Computed properties of Zr6In2N (P4/mmm)

This crystal was derived from Ti6In2N (P4/mmm; itself a constructed crystal) by replacing Ti by Zr.

The geometry is from r2SCAN (VASP, 520 eV cutoff) under symmetry constraints. Single-point runs followed with the hybrid HSE06 (VASP). Values from PBEsol (VASP) and the machine-learned potential PET-OMat-S follow a separate relaxation.

Computing times, on virtual CPUs of a shared Intel Xeon server
Method | k-points | One run
r2SCAN (VASP) | 8×8×4 | not given
r2SCAN (GPAW) | 8×8×4 | 8.9 min on 8 CPUs
PBEsol (VASP) | 8×8×4 | not given
LAK (VASP) | 8×8×4 | not given
HSE06 (VASP) | 8×8×4 | not given
PET-OMat-S | n/a | under 1 s on 1 CPU
One run is the wall time to compute the 9-atom cell from scratch, at fixed geometry with those k-points, plus any analysis of its bands, orbitals and charges, which differs between methods. HSE06 (VASP) takes its exact exchange from every second k-point along each axis.

HSE06 tends to make a metal's bands too wide and its moments too large, so a GGA is often nearer to measurement. The density of states is a broadened average over interpolated bands, and can be 20% or more from the value at the Fermi level itself.

The crystal is tetragonal (P4/mmm). Its primitive cell in JSON:
{"lattice_angstrom": [[4.4925, 0.0, 0.0], [0.0, 4.4925, 0.0], [0.0, 0.0, 8.9905]], "species": ["N", "Zr", "Zr", "Zr", "Zr", "Zr", "Zr", "In", "In"], "fractional": [[0.0, 0.0, 0.0], [0.0, 0.5, 0.5], [0.5, 0.0, 0.5], [0.0, 0.5, 0.0], [0.5, 0.0, 0.0], [0.0, 0.0, 0.2567], [0.0, 0.0, 0.7433], [0.5, 0.5, 0.2512], [0.5, 0.5, 0.7488]]}

Property | Method and value
Formation energy (eV/atom) | r2SCAN gives −0.680, PBEsol gives −0.671, PET-OMat-S gives −0.618
Volume per atom (Å³) | r2SCAN gives 20.16, PBEsol gives 19.50, PET-OMat-S gives 20.26
Bulk modulus (GPa) | PET-OMat-S gives 113
Density of states at E_F (states/eV per atom) | r2SCAN gives 0.93, HSE06 gives 0.67, PBEsol gives 1.00

It has no band gap in r2SCAN, and the states at the Fermi level are mainly Zr d. It has none in HSE06 either.

At 0 K, PET-OMat-S finds no imaginary vibration in a supercell of 36 atoms.